Relaxed point defects in Y2Mo4O15 (P21/c)

Each is one defect in a periodic cell, named by the atoms that it adds and removes. Nearby atoms may have rearranged, and its site needn't be the most stable one. Unless it was free, the lattice is the bulk crystal's, which may come from another functional.

Sr in place of one Y atom (Mo32O120SrY15, charge -1), relaxed in r2SCAN:
168
Lattice="2.8092 -9.6052 -10.2078 -2.8092 -9.6052 10.2078 -10.8273 0 -10.2352" pbc="T T T"
O -8.47 -9.331 -17.461
O -5.559 -10.847 -16.432
Mo -6.479 -12.033 -15.508
O -7.713 -11.245 -14.604
O -6.273 -8.4 -14.359
O -9.135 -7.336 -13.94
Mo -9.034 -5.637 -13.759
O -7.342 -5.305 -13.484
O -3.524 -9.902 -13.172
Sr -8.122 -9.392 -13.088
Y -1.272 -9.385 -13.024
O -9.885 -14.69 -12.383
O -9.901 -5.035 -12.357
O -6 -10.206 -11.991
Mo -4.338 -10.571 -11.767
O -4.306 -12.316 -11.697
O -1.909 -10.91 -11.385
O -6.994 -13.183 -11.321
O -8.891 -10.993 -11.333
O -6.981 -3.576 -11.296
O -1.144 -8.005 -11.212
O -7.993 -7.86 -11.126
O -5.664 -6.253 -11.067
Mo -7.967 -12.106 -10.327
Mo -1.099 -12.069 -10.301
Mo -7.936 -2.461 -10.347
O -3.952 -9.647 -10.172
O 2.81 -9.603 -10.206
Mo -6.853 -7.102 -10.071
O -9.133 -13.017 -9.377
O -2.306 -12.928 -9.354
O -9.135 -3.339 -9.407
O -7.849 -15.653 -9.153
O -6.92 -11.233 -9.202
O -0.043 -11.211 -9.184
O -7.749 -5.968 -9.07
O -6.039 -8.333 -9.042
O 0.74 -8.317 -9.016
O -10.461 -6.935 -8.78
O -10.49 -16.556 -8.743
Mo -10.43 -8.675 -8.672
O -3.653 -6.95 -8.717
Mo -10.443 -18.292 -8.645
Mo -3.616 -8.691 -8.608
O -8.764 -18.662 -8.384
O -8.761 -9.063 -8.375
O -1.934 -9.057 -8.325
O -4.941 -14.127 -8.091
O -4.958 -4.531 -8.072
Y -9.47 -5.044 -7.965
Y -9.488 -14.653 -7.922
Y -2.664 -14.628 -7.919
Y -2.676 -5.034 -7.916
Y -6.744 -9.833 -7.436
Y 0.076 -9.828 -7.374
O -11.294 -9.312 -7.29
O -4.454 -9.335 -7.217
O -7.459 -13.876 -6.963
O -0.639 -13.877 -6.962
O -7.472 -4.221 -6.946
Mo -5.784 -13.485 -6.701
Mo -5.789 -3.872 -6.683
O 1.082 -11.768 -6.633
O -5.751 -11.748 -6.615
O -5.731 -2.134 -6.607
O -10.155 -3.579 -6.373
O -10.153 -13.101 -6.317
O -3.327 -13.101 -6.294
O -3.338 -3.506 -6.283
O -8.38 -10.821 -6.189
O -9.337 -6.438 -6.155
O -9.342 -16.026 -6.149
O -2.547 -16.026 -6.129
O -1.542 -10.833 -6.149
O -2.561 -6.433 -6.118
O -7 -17.677 -6.046
O -7.091 -8.159 -5.954
O -0.292 -8.135 -5.924
Mo -9.334 -11.938 -5.24
Mo -2.508 -11.949 -5.206
O -12.223 -4.833 -5.156
Mo -2.517 -2.331 -5.22
Mo -8.208 -16.843 -5.065
O -5.384 -14.391 -5.116
O -5.41 -4.804 -5.103
Mo -8.293 -7.285 -5.017
Mo -1.499 -7.265 -4.983
O -10.54 -11.07 -4.295
O -3.709 -11.074 -4.265
O -3.719 -1.459 -4.277
O -8.274 -12.779 -4.114
O -1.468 -12.812 -4.079
O -9.258 -8.398 -4.068
O -8.233 -3.247 -4.134
O -1.466 -3.17 -4.083
O -2.432 -8.382 -4.005
O -7.424 -15.666 -3.95
O -0.669 -15.718 -3.929
O -7.474 -6.125 -3.937
O -0.7 -6.063 -3.942
O -5.07 -17.07 -3.601
O -11.89 -7.472 -3.641
O -5.059 -7.475 -3.616
Mo -11.849 -5.733 -3.56
Mo -5.042 -15.33 -3.525
Mo -5.036 -5.737 -3.521
O -3.359 -14.961 -3.265
O -10.172 -5.362 -3.287
O -3.362 -5.343 -3.247
O 0.245 -10.018 -2.999
O -6.365 -9.892 -2.995
Y -10.891 -9.387 -2.841
Y -4.077 -9.397 -2.802
Y -8.151 -14.197 -2.316
Y -1.356 -14.21 -2.283
Y -8.163 -4.574 -2.312
Y -1.341 -4.576 -2.29
O -5.852 -14.675 -2.124
O -5.876 -5.11 -2.127
O -8.88 -10.153 -1.871
O -2.057 -0.532 -1.853
O -2.16 -10.215 -1.741
Mo -7.201 -10.535 -1.602
Mo -0.381 -0.915 -1.585
O -7.177 -12.272 -1.508
Mo -0.46 -10.592 -1.541
O -0.356 -2.65 -1.485
O -0.432 -12.336 -1.414
O -11.575 -10.901 -1.212
O -4.797 -10.923 -1.187
O -3.022 -13.22 -1.066
O -10.765 -8 -1.041
O -3.974 -7.986 -1.018
O -2.962 -3.591 -1.04
O -8.513 -6.273 -0.854
O -1.704 -6.272 -0.855
O -1.695 -15.896 -0.83
Mo -3.956 -12.084 -0.119
O -6.822 -9.605 -0.02
O -0.019 -9.56 -0.016
Mo -2.897 -16.76 0.12
Mo -9.707 -7.153 0.088
Mo -2.908 -7.132 0.095
O -5.152 -12.955 0.829
O -9.689 -11.217 0.986
O -2.902 -11.238 1.015
O -3.855 -6.004 1.044
O -3.845 -15.634 1.068
O -8.874 -8.322 1.148
O -2.089 -8.287 1.174
O -6.472 -6.94 1.482
Mo -6.439 -8.68 1.563
O -4.759 -9.056 1.828
O -0.947 -14.135 2.132
O -0.957 -4.548 2.082
Y -9.558 -9.832 2.796
Y -2.744 -9.816 2.788
O -7.263 -9.335 2.954
O -3.474 -13.839 3.235
Mo -1.795 -13.456 3.499
Mo -1.762 -3.901 3.49
O -1.741 -11.718 3.574
O -4.374 -10.821 4.032
O -3.102 -8.144 4.26
O -1.423 -14.301 5.115
Mo -4.302 -7.273 5.205
O -5.257 -8.39 6.157
O -2.353 -9.883 7.227

Ta in place of one Mo atom (Mo15O60TaY8, charge +1), loosely relaxed in r2SCAN:
84
Lattice="-4.0091 0 -10.2215 6.8183 -9.6052 0.0137 -6.8183 -9.6052 -0.0137" pbc="T T T"
O -3.936 -9.652 -10.129
Mo -6.808 -7.136 -10.083
Mo -0.041 -7.117 -10.097
O -3.22 -3.653 -9.588
O -2.237 -12.932 -9.358
O -0.053 -11.11 -9.188
O -1.08 -6.021 -9.213
O -1.781 -3.191 -9.246
O -7.712 -6.013 -9.092
O -6.035 -8.383 -9.042
O 0.8 -8.227 -8.981
Mo -3.521 -18.332 -8.685
O -3.489 -16.602 -8.69
O -3.647 -6.954 -8.651
Mo -3.589 -8.685 -8.551
O -8.674 -9.196 -8.447
O -1.909 -9.025 -8.275
O -4.893 -14.254 -8.202
Y -2.583 -14.623 -7.919
Y -2.618 -5.022 -7.866
O -4.995 -4.675 -7.856
Y 0.127 -9.782 -7.367
Y -6.726 -9.685 -7.286
O 2.445 -9.372 -7.296
O -5.827 -11.769 -7.089
O -4.441 -9.306 -7.149
O -0.523 -4.413 -6.965
Mo -5.694 -13.507 -6.856
O -0.704 -13.823 -6.826
Mo 0.985 -13.473 -6.564
O 1.093 -11.733 -6.626
O -3.429 -13.02 -6.385
O -3.22 -3.424 -6.318
O -1.545 -10.79 -6.164
O -2.521 -15.969 -6.075
O -8.275 -10.743 -6.067
O -2.467 -6.37 -6.013
O -0.219 -8.092 -5.881
O -7.068 -8.049 -5.895
Mo -2.555 -11.896 -5.266
O -5.327 -14.393 -5.187
Mo -2.472 -2.282 -5.188
Mo -1.471 -16.797 -4.933
O 1.442 -14.241 -4.924
Mo -1.383 -7.205 -4.916
O -3.731 -10.994 -4.312
O 3.098 -11.039 -4.27
O -1.538 -12.778 -4.142
O -1.459 -3.168 -4.052
O -2.42 -17.927 -3.99
O -2.331 -8.316 -3.963
O -0.626 -15.641 -3.876
O -0.517 -6.028 -3.832
O -5.005 -7.396 -3.571
O 1.759 -7.414 -3.61
Mo 1.824 -5.686 -3.607
O -3.31 -15.023 -3.412
Mo -4.984 -5.661 -3.421
O -6.388 -9.691 -3.089
O -3.3 -5.299 -3.146
O 0.483 -9.806 -2.915
Y 2.761 -9.381 -2.801
Y -4.005 -9.323 -2.782
Y -1.346 -14.12 -2.292
Y -1.319 -4.555 -2.267
O 1.178 -4.757 -2.137
O 0.973 -14.666 -2.018
O 4.831 -10.231 -1.903
O -2.017 -10.014 -1.771
Mo -0.284 -0.83 -1.691
O -0.129 -2.651 -1.644
O -3.213 -13.239 -1.464
O -0.393 -12.213 -1.494
Mo -0.36 -10.47 -1.533
O -4.844 -10.904 -1.362
O 2.111 -10.931 -1.199
Ta -4.885 -12.724 -0.991
O 2.971 -8.031 -1.011
O -3.908 -7.918 -0.977
O -2.833 -3.532 -0.981
O -1.682 -15.802 -0.828
O -1.587 -6.273 -0.807
O 0.019 -19.092 -0.125
Mo 2.953 -12.031 -0.077

Ta in place of one Mo atom (Mo15O60TaY8, charge +3, atomic moments summing to 1.7 μB), loosely relaxed in r2SCAN:
84
Lattice="-4.0091 0 -10.2215 6.8183 -9.6052 0.0137 -6.8183 -9.6052 -0.0137" pbc="T T T"
Mo -6.971 -7.201 -10.156
Mo -0.174 -7.005 -10.174
O 2.743 -9.618 -10.125
O -2.27 -3.131 -9.479
O -2.37 -12.772 -9.407
O 0.008 -11.153 -9.361
O -0.939 -5.505 -9.287
O -1.097 -15.641 -9.235
Ta -6.661 -13.26 -9.22
O -6.078 -8.303 -9.072
O 0.531 -8.141 -9.036
O -6.815 -11.49 -8.858
O -3.798 -16.435 -8.793
Mo -3.648 -8.821 -8.678
O -3.554 -7.061 -8.739
Mo -3.64 -18.167 -8.637
O -1.998 -9.275 -8.395
O -8.781 -8.886 -8.361
O -5.016 -13.7 -8.282
Y -2.673 -14.558 -8.084
O -4.943 -4.58 -8.129
Y -2.779 -5.193 -7.813
Y 0.064 -9.845 -7.472
Y -6.816 -9.765 -7.436
O -4.507 -9.465 -7.3
O 2.3 -9.186 -7.265
O -0.71 -13.766 -7.075
O -0.412 -4.074 -7.07
Mo 0.983 -13.482 -6.773
O 1.11 -11.752 -6.714
Mo -5.599 -13.229 -6.426
O -3.534 -13.051 -6.411
O -3.254 -3.538 -6.356
O -2.571 -15.867 -6.236
O -1.534 -10.852 -6.196
O -1.605 -1.187 -6.178
O -5.823 -11.589 -6.089
O -2.432 -6.461 -6.124
O -7.148 -8.059 -6.046
O -0.187 -8.159 -5.93
Mo -2.513 -11.963 -5.297
O 1.362 -14.389 -5.188
Mo -2.544 -2.32 -5.237
Mo -1.556 -16.801 -5.129
Mo -1.346 -7.264 -4.976
O -5.463 -14.187 -4.92
O -1.48 -12.923 -4.28
O -3.604 -11.088 -4.265
O 3.027 -11.066 -4.334
O -2.561 -17.916 -4.237
O -1.487 -3.121 -4.069
O -0.695 -15.723 -3.996
O -2.309 -8.361 -4.026
O -0.569 -6.034 -3.932
O -5.042 -7.511 -3.76
Mo -5.023 -5.768 -3.65
O 1.76 -7.335 -3.527
O -3.345 -5.388 -3.403
Mo 1.703 -5.625 -3.322
O -3.465 -14.763 -3.044
O 0.399 -9.672 -3.021
Y -3.96 -9.301 -2.895
Y 2.698 -9.33 -2.935
O -6.057 -10.148 -2.621
Y -1.222 -14.191 -2.419
Y -1.475 -4.563 -2.293
O 0.995 -14.79 -2.203
O 4.761 -9.956 -2.042
O -0.161 -12.226 -1.869
O -2.087 -10.23 -1.91
O 0.809 -5.089 -1.923
Mo -0.378 -10.511 -1.705
Mo -0.523 -0.897 -1.478
O 2.078 -10.77 -1.26
O -0.595 -2.622 -1.282
O 3.674 -13.167 -1.153
O -4.027 -8.146 -0.994
O 2.743 -7.862 -0.99
O -1.702 -15.994 -0.948
O -1.824 -6.339 -0.949
O -2.338 -13.263 -0.754
O 1.699 -3.038 -0.488
Mo 2.846 -11.971 -0.184
O -0.066 -9.731 -0.015

Ta in place of one Mo atom (Mo15O60TaY8, atomic moments summing to 0.8 μB), loosely relaxed in r2SCAN:
84
Lattice="-4.0091 0 -10.2215 6.8183 -9.6052 0.0137 -6.8183 -9.6052 -0.0137" pbc="T T T"
Mo -6.916 -7.129 -10.117
Mo -0.047 -7.139 -10.103
O -2.298 -12.885 -9.365
O -2.318 -3.343 -9.385
O -1.049 -15.594 -9.168
O -6.893 -11.201 -9.212
O -0.045 -11.167 -9.215
O -1.012 -6.033 -9.159
O -6.084 -8.277 -9.037
O 0.873 -8.254 -9.01
O -3.541 -16.481 -8.755
O -3.648 -6.937 -8.747
Ta -3.758 -18.366 -8.629
Mo -3.595 -8.674 -8.645
O -1.91 -9.028 -8.378
O -8.765 -9.017 -8.336
O -4.943 -14.162 -8.084
O -4.958 -4.543 -8.101
Y -2.644 -14.567 -7.907
Y -2.674 -5.023 -7.937
Y -6.764 -9.798 -7.42
Y 0.085 -9.838 -7.359
O -4.449 -9.322 -7.267
O 2.276 -9.421 -7.125
O -0.652 -4.271 -6.971
O -0.649 -13.894 -6.94
Mo -5.796 -13.49 -6.705
Mo 1.031 -13.518 -6.683
O -5.772 -11.753 -6.634
O 1.029 -11.788 -6.582
O -3.361 -13.083 -6.289
O -3.36 -3.512 -6.311
O -1.576 -10.809 -6.158
O -1.577 -1.223 -6.199
O -2.538 -15.992 -6.114
O -2.559 -6.406 -6.13
O -7.094 -8.112 -5.956
O -0.306 -8.122 -5.947
Mo -2.53 -11.928 -5.212
Mo -2.536 -2.338 -5.246
O -5.405 -4.828 -5.11
O 1.398 -4.789 -5.098
Mo -1.483 -16.854 -5
Mo -1.505 -7.256 -5.002
O -3.73 -11.064 -4.268
O 3.083 -11.08 -4.282
O -2.434 -17.982 -4.055
O -1.471 -12.787 -4.096
O -2.456 -8.377 -4.051
O -1.485 -3.192 -4.12
O -0.659 -15.697 -3.915
O -0.666 -6.097 -3.932
O -5.084 -7.469 -3.593
O 1.761 -7.46 -3.596
Mo -5.042 -5.733 -3.514
Mo 1.785 -5.721 -3.514
O -3.358 -14.938 -3.252
O -3.362 -5.36 -3.252
O -6.345 -9.902 -3.002
O 0.464 -9.869 -2.99
Y -4.081 -9.383 -2.811
Y 2.753 -9.392 -2.834
Y -1.331 -14.164 -2.306
Y -1.354 -4.592 -2.309
O 0.943 -14.676 -2.114
O 0.941 -5.103 -2.119
O 4.743 -10.206 -1.897
O -2.044 -10.123 -1.859
Mo -0.369 -10.508 -1.594
Mo -0.397 -0.98 -1.631
O -0.34 -12.246 -1.51
O -0.329 -2.718 -1.544
O -4.712 -10.949 -1.228
O 2.069 -10.887 -1.19
O -2.942 -13.214 -1.033
O 3.848 -13.175 -1.048
O -3.962 -7.998 -1.006
O 2.928 -8.025 -0.989
O -1.685 -15.864 -0.851
O -1.704 -6.274 -0.85
Mo -3.915 -12.083 -0.116
Mo 2.909 -12.034 -0.108
O 0.014 -9.588 -0.004
O -0.018 -0.161 -0.026

Ta in place of one Mo atom (Mo15O60TaY8, charge +2, atomic moments summing to 0.9 μB), loosely relaxed in r2SCAN:
84
Lattice="-4.0091 0 -10.2215 6.8183 -9.6052 0.0137 -6.8183 -9.6052 -0.0137" pbc="T T T"
O -3.971 -9.709 -10.103
Mo -6.791 -7.147 -10.084
Mo -0.133 -7.035 -10.097
O -2.826 -3.671 -9.443
O -2.241 -12.895 -9.346
O -1.214 -5.903 -9.266
O -1.771 -2.799 -9.259
O -0.021 -11.099 -9.213
O -7.707 -6.031 -9.101
O -6.034 -8.396 -9.029
O 0.677 -8.127 -8.956
Mo -3.503 -18.321 -8.723
O -3.476 -16.595 -8.704
O -3.696 -7.019 -8.558
O -8.669 -9.227 -8.482
Mo -3.627 -8.76 -8.527
O -1.943 -9.079 -8.262
O -4.901 -14.276 -8.243
Y -2.571 -14.611 -7.939
O -4.915 -4.606 -7.91
Y -2.662 -5.237 -7.637
Y 0.112 -9.78 -7.389
O 2.423 -9.369 -7.37
Y -6.74 -9.704 -7.283
O -5.891 -11.818 -7.152
O -4.456 -9.412 -7.129
O -0.536 -4.5 -6.993
O -0.662 -13.804 -6.885
Mo -5.71 -13.542 -6.9
Mo 1.019 -13.453 -6.599
O 1.126 -11.719 -6.62
O -3.452 -13.018 -6.419
O -3.174 -3.483 -6.253
O -1.528 -10.814 -6.172
O -2.507 -15.952 -6.09
O -8.312 -10.745 -6.076
O -7.074 -8.064 -5.906
O -2.499 -6.503 -5.864
O -0.174 -8.116 -5.837
Mo -2.572 -11.903 -5.292
O -5.323 -14.421 -5.224
Mo -2.461 -2.283 -5.15
O 1.449 -14.261 -4.969
Mo -1.476 -16.805 -4.949
Mo -1.31 -7.269 -4.815
O -3.74 -10.984 -4.341
O 3.09 -11.045 -4.26
O -1.582 -12.806 -4.162
O -2.442 -17.922 -4.008
O -1.411 -3.093 -3.984
O -0.619 -15.659 -3.888
O -2.202 -8.39 -3.837
O -0.484 -6.023 -3.784
O -4.966 -7.409 -3.632
O 1.771 -7.387 -3.632
Mo 1.822 -5.666 -3.631
Mo -4.957 -5.673 -3.463
O -3.324 -14.982 -3.398
O -3.277 -5.296 -3.177
O -6.449 -9.736 -3.106
O 0.448 -9.755 -2.895
Y 2.727 -9.363 -2.805
Y -3.99 -9.307 -2.82
Y -1.3 -14.136 -2.315
O 1.171 -4.657 -2.175
Y -1.334 -4.532 -2.237
O 0.999 -14.703 -2.053
O 4.77 -10.224 -1.902
O -2.042 -10.089 -1.744
Mo -0.356 -0.821 -1.69
O -0.346 -12.239 -1.55
O -4.839 -10.905 -1.472
Mo -0.371 -10.495 -1.534
O -3.163 -13.194 -1.429
O -0.17 -2.635 -1.449
O 2.093 -10.899 -1.193
Ta -4.848 -12.693 -1.099
O 2.922 -7.978 -1.021
O -3.879 -7.927 -0.995
O -2.883 -3.529 -1
O -1.739 -15.752 -0.813
O -1.566 -6.265 -0.789
O -0.003 -19.034 -0.174
Mo 2.942 -12.006 -0.082

Ta in place of one Mo atom (Mo31O120TaY16, charge -1), loosely relaxed in r2SCAN:
168
Lattice="2.8092 -9.6052 -10.2078 -2.8092 -9.6052 10.2078 -10.8273 0 -10.2352" pbc="T T T"
O -8.486 -9.329 -17.491
O -5.597 -10.833 -16.405
Mo -6.542 -11.947 -15.445
O -7.74 -11.073 -14.497
O -6.444 -8.391 -14.274
O -9.094 -7.494 -13.866
Mo -9.042 -5.755 -13.788
Mo -9.04 -15.32 -13.735
O -7.36 -5.402 -13.541
O -3.517 -9.887 -13.183
Y -8.07 -9.384 -13.048
Y -1.219 -9.391 -13.005
O -9.865 -5.101 -12.394
O -9.892 -14.678 -12.35
O -6.048 -10.152 -12.082
Mo -4.371 -10.53 -11.804
O -4.333 -12.269 -11.715
O -8.756 -10.905 -11.414
O -1.912 -10.913 -11.39
O -6.976 -3.603 -11.393
O -6.972 -13.181 -11.291
O -7.953 -8.008 -11.244
O -1.145 -7.993 -11.216
O -5.686 -6.308 -11.066
Ta -7.966 -2.44 -10.372
Mo -7.933 -12.07 -10.339
Mo -1.094 -12.077 -10.315
O -10.824 -9.602 -10.241
O -3.989 -9.621 -10.214
Mo -6.884 -7.17 -10.116
O -9.136 -12.942 -9.399
O -2.303 -12.948 -9.379
O -9.187 -3.378 -9.363
O -7.849 -15.601 -9.177
O -6.882 -11.222 -9.209
O -0.054 -11.221 -9.183
O -7.822 -6.061 -9.147
O -6.054 -8.342 -9.046
O 0.711 -8.275 -9.007
O -10.493 -16.528 -8.764
O -10.471 -6.947 -8.755
Mo -10.451 -18.271 -8.669
Mo -10.437 -8.681 -8.656
O -3.665 -6.951 -8.715
Mo -3.629 -8.691 -8.626
O -8.773 -18.641 -8.399
O -8.761 -9.063 -8.383
O -1.952 -9.066 -8.356
O -4.952 -14.133 -8.082
O -4.951 -4.511 -8.086
Y -9.478 -4.987 -7.98
Y -9.49 -14.638 -7.947
Y -2.669 -14.628 -7.922
Y -2.684 -5.015 -7.93
Y -6.749 -9.831 -7.406
Y 0.077 -9.825 -7.396
O -11.284 -9.321 -7.266
O -4.459 -9.339 -7.231
O -7.474 -13.866 -6.973
O -7.472 -4.259 -6.951
O -0.667 -13.869 -6.937
Mo -5.798 -13.491 -6.694
Mo 1.014 -13.493 -6.675
Mo -5.797 -3.878 -6.692
O -5.761 -11.752 -6.604
O 1.053 -11.753 -6.599
O -5.756 -2.147 -6.558
O -10.177 -13.116 -6.323
O -3.344 -13.102 -6.293
O -10.182 -3.515 -6.294
O -3.335 -3.495 -6.295
O -9.348 -16.024 -6.157
O -8.391 -10.834 -6.206
O -1.565 -10.821 -6.165
O -2.542 -16.017 -6.123
O -9.347 -6.422 -6.135
O -2.549 -6.412 -6.133
O -7.107 -17.753 -5.964
O -7.1 -8.152 -5.955
O -0.295 -8.137 -5.948
Mo -9.348 -11.949 -5.252
Mo -2.523 -11.939 -5.218
Mo -2.504 -2.34 -5.221
O -5.412 -14.408 -5.112
O 1.393 -14.409 -5.085
O -5.397 -4.812 -5.115
O 1.395 -4.826 -5.136
Mo -8.295 -16.876 -5.022
Mo -8.299 -7.269 -5.01
Mo -1.497 -7.266 -5.007
O -10.541 -11.068 -4.313
O -3.724 -11.065 -4.275
O -3.694 -1.476 -4.256
O -8.293 -12.797 -4.128
O -1.47 -12.788 -4.088
O -9.26 -8.379 -4.059
O -2.449 -8.386 -4.056
O -8.285 -3.179 -4.108
O -1.448 -3.211 -4.117
O -7.463 -15.718 -3.948
O -0.672 -15.705 -3.918
O -7.475 -6.099 -3.932
O -0.67 -6.107 -3.934
O -5.053 -17.077 -3.591
O -5.059 -7.46 -3.615
O -11.892 -7.448 -3.621
Mo -5.045 -15.338 -3.516
Mo -5.02 -5.721 -3.526
O -3.366 -14.943 -3.253
O -10.171 -5.334 -3.262
O -3.342 -5.342 -3.256
O -6.36 -9.869 -2.979
O 0.463 -9.893 -2.98
Y -10.921 -9.398 -2.831
Y -4.08 -9.381 -2.819
Y -8.207 -14.169 -2.29
Y -1.349 -14.185 -2.292
Y -8.146 -4.573 -2.318
Y -1.316 -4.578 -2.299
O -5.877 -14.7 -2.124
O -5.858 -5.071 -2.139
O -8.894 -10.177 -1.882
O -2.056 -10.144 -1.86
O -1.998 -0.527 -1.838
Mo -7.213 -10.526 -1.599
Mo -0.379 -10.528 -1.588
O -0.331 -2.657 -1.569
O -7.132 -12.257 -1.525
O -0.351 -12.266 -1.491
O -11.692 -10.794 -1.257
O -4.734 -10.89 -1.18
O -2.973 -13.18 -1.062
O -10.719 -7.952 -1.059
O -2.943 -3.588 -1.055
O -3.937 -7.983 -1.025
O -1.701 -15.865 -0.838
O -1.68 -6.264 -0.841
O -8.474 -6.23 -0.84
Mo -3.92 -12.058 -0.109
O -0.038 -19.151 -0.01
O -6.817 -9.59 -0.024
Mo -2.906 -16.73 0.109
Mo -9.685 -7.108 0.087
Mo -2.883 -7.133 0.102
O -5.125 -12.924 0.835
O -3.869 -15.605 1.043
O -9.651 -11.185 1.022
O -2.857 -11.211 1.013
O -3.838 -6.015 1.054
O -8.868 -8.268 1.163
O -2.063 -8.301 1.173
O -6.455 -6.939 1.488
Mo -6.432 -8.681 1.565
O -4.752 -9.064 1.835
O -0.954 -14.12 2.105
O -0.974 -4.548 2.146
Y -9.571 -9.869 2.735
Y -2.738 -9.819 2.81
O -7.271 -9.337 2.945
O -3.468 -13.862 3.23
Mo -1.79 -13.486 3.5
O -1.754 -11.747 3.601
O -4.365 -10.821 4.035
O -3.091 -8.123 4.254
Mo -4.293 -7.262 5.207
O -5.245 -8.387 6.15
O -2.391 -9.852 7.132
Mo -3.107 -10.518 8.583

Ba in place of one Y atom (BaMo16O60Y7, charge -1), loosely relaxed in r2SCAN:
84
Lattice="-4.0091 0 -10.2215 6.8183 -9.6052 0.0137 -6.8183 -9.6052 -0.0137" pbc="T T T"
Mo -6.95 -7.126 -10.143
O -3.908 -0.104 -10.06
Mo -0.03 -7.114 -9.995
O -2.338 -3.362 -9.404
O -2.36 -13.056 -9.339
O -6.913 -11.236 -9.195
O -0.181 -11.234 -9.17
O -1.058 -15.624 -9.139
O -6.095 -8.287 -9.11
O 0.796 -8.384 -9.02
O -3.589 -6.922 -8.876
O -0.814 -5.956 -8.932
O -3.718 -16.533 -8.71
Mo -3.565 -8.656 -8.693
Mo -3.634 -18.27 -8.548
O -1.908 -9.055 -8.348
O -8.757 -8.958 -8.281
O -4.976 -4.621 -8.159
O -4.976 -14.114 -8.043
Y -2.644 -5.068 -7.976
Y -2.686 -14.67 -7.872
Y -6.729 -9.765 -7.455
Y 0.086 -9.852 -7.395
O -4.444 -9.23 -7.301
O 2.36 -9.293 -7.126
O -0.63 -13.912 -6.938
O -0.686 -4.055 -6.93
Mo 1.062 -13.532 -6.745
Mo -5.802 -13.358 -6.707
O 1.102 -11.79 -6.707
O -5.648 -11.628 -6.68
O -3.326 -3.606 -6.439
O -3.304 -13.104 -6.271
O -8.319 -10.848 -6.269
O -2.553 -6.496 -6.191
O -2.54 -16.05 -6.107
O -1.53 -10.831 -6.139
O -6.9 -7.948 -6.137
O -0.286 -8.174 -5.91
Mo -2.411 -2.475 -5.376
Mo -2.49 -11.943 -5.187
Mo -1.309 -16.818 -5.095
O -5.456 -14.155 -5.062
O -5.364 -4.788 -5.149
Mo -1.513 -7.292 -5.007
O 3.139 -11.334 -4.484
O -3.703 -11.07 -4.256
O -2.057 -18.064 -4.189
O -1.385 -3.261 -4.167
O -1.45 -12.791 -4.052
O -0.58 -15.625 -3.96
O -2.448 -8.398 -4.009
O -0.749 -6.061 -3.985
O 1.642 -7.244 -3.85
O -5.07 -7.451 -3.622
Mo -5.058 -5.71 -3.542
Mo 1.776 -5.567 -3.543
O -3.38 -5.329 -3.287
O -3.345 -14.895 -3.249
O 0.114 -10.112 -3.009
O -6.359 -9.845 -2.919
Ba 2.683 -9.368 -2.929
Y -4.096 -9.386 -2.8
Y -1.346 -14.235 -2.274
Y -1.387 -4.556 -2.32
O 0.958 -14.663 -2.117
O 0.892 -5.05 -2.127
O -2.22 -10.239 -1.661
O 4.857 -10.099 -1.597
Mo -0.52 -10.635 -1.502
O -0.365 -2.683 -1.5
Mo -0.308 -0.94 -1.485
O -0.493 -12.37 -1.338
O -4.798 -10.944 -1.198
O 3.8 -13.177 -1.078
O 1.85 -11.053 -1.079
O -3.019 -13.239 -1.049
O -4.029 -7.986 -1.012
O -1.759 -6.263 -0.896
O -1.674 -15.92 -0.849
O 2.742 -7.798 -0.765
Mo -3.942 -12.086 -0.12
Mo 2.805 -12.134 -0.069
O -0.009 -9.575 -0.015

Ba in place of one Y atom (BaMo16O60Y7, charge +1), loosely relaxed in r2SCAN:
84
Lattice="-4.0091 0 -10.2215 6.8183 -9.6052 0.0137 -6.8183 -9.6052 -0.0137" pbc="T T T"
Mo -6.889 -7.209 -10.073
O -4.052 -9.88 -9.966
Mo 0.149 -7.172 -9.9
O -2.277 -13.139 -9.393
O -2.346 -3.445 -9.446
O -7.001 -11.248 -9.22
O -0.11 -11.308 -9.139
O -5.996 -8.354 -9.051
O -7.831 -6.123 -9.082
O 0.997 -8.451 -8.88
O -3.502 -7.027 -8.853
O -0.694 -6.015 -8.891
O -3.617 -16.631 -8.802
Mo -3.554 -18.357 -8.732
Mo -3.515 -8.755 -8.582
O -8.689 -8.993 -8.436
O -1.846 -9.148 -8.276
O -4.956 -4.745 -8.181
Y -2.538 -5.164 -7.964
Y -2.67 -14.697 -7.881
O -4.938 -14.289 -7.915
Y -6.654 -9.812 -7.47
Y 0.107 -9.918 -7.382
O 2.634 -9.763 -7.239
O -4.379 -9.241 -7.153
O -0.586 -13.859 -6.989
O -0.632 -4.233 -6.855
Mo 1.109 -13.624 -6.794
O -5.691 -11.701 -6.751
O 1.317 -11.809 -6.668
Mo -5.783 -13.441 -6.637
O -3.288 -3.487 -6.61
O -1.758 -1.183 -6.515
O -3.246 -13.129 -6.267
Mo -3.382 -1.746 -6.271
O -2.5 -6.563 -6.176
O -2.433 -16.047 -6.124
O -1.409 -10.918 -6.1
O -6.862 -8.027 -6.141
O -0.195 -8.204 -5.908
O -5.27 -4.911 -5.281
Mo -2.406 -12.012 -5.162
Mo -1.23 -16.838 -5.096
Mo -1.412 -7.306 -5.005
O -5.427 -13.985 -4.891
O 3.164 -11.248 -4.584
O -2.025 -18.061 -4.204
O -3.594 -11.106 -4.231
O -0.454 -15.664 -3.961
O -1.371 -12.886 -4.041
O -2.325 -8.394 -3.972
O 1.806 -7.207 -4.024
O -0.678 -5.992 -4.041
Mo -4.959 -5.717 -3.568
O -4.923 -7.446 -3.547
Mo 1.859 -5.579 -3.513
O -3.282 -5.267 -3.36
O -3.272 -14.902 -3.178
O 0.158 -10.383 -3.207
O -6.268 -9.815 -3.121
Y -3.971 -9.415 -2.816
Ba 2.768 -9.318 -2.846
O 0.175 -9.085 -2.428
O 1.082 -14.649 -2.15
Y -1.251 -14.283 -2.247
Y -1.326 -4.748 -2.239
O -0.312 -2.739 -2.062
O 0.943 -5.266 -2.048
O 5.021 -10.129 -1.671
Mo -0.159 -1.015 -1.738
O -2.163 -10.353 -1.599
Mo -0.467 -10.651 -1.411
O -0.389 -12.391 -1.327
O -4.812 -11.054 -1.314
O 1.925 -11.062 -1.063
O -2.898 -3.576 -1.107
O -2.928 -13.289 -0.987
O -3.923 -8.078 -0.972
O -1.535 -15.965 -0.778
O -1.693 -6.313 -0.799
O 2.945 -7.9 -0.645
Mo -3.948 -12.154 -0.155
Mo 2.881 -12.173 -0.082
O -6.59 -9.662 -0.062
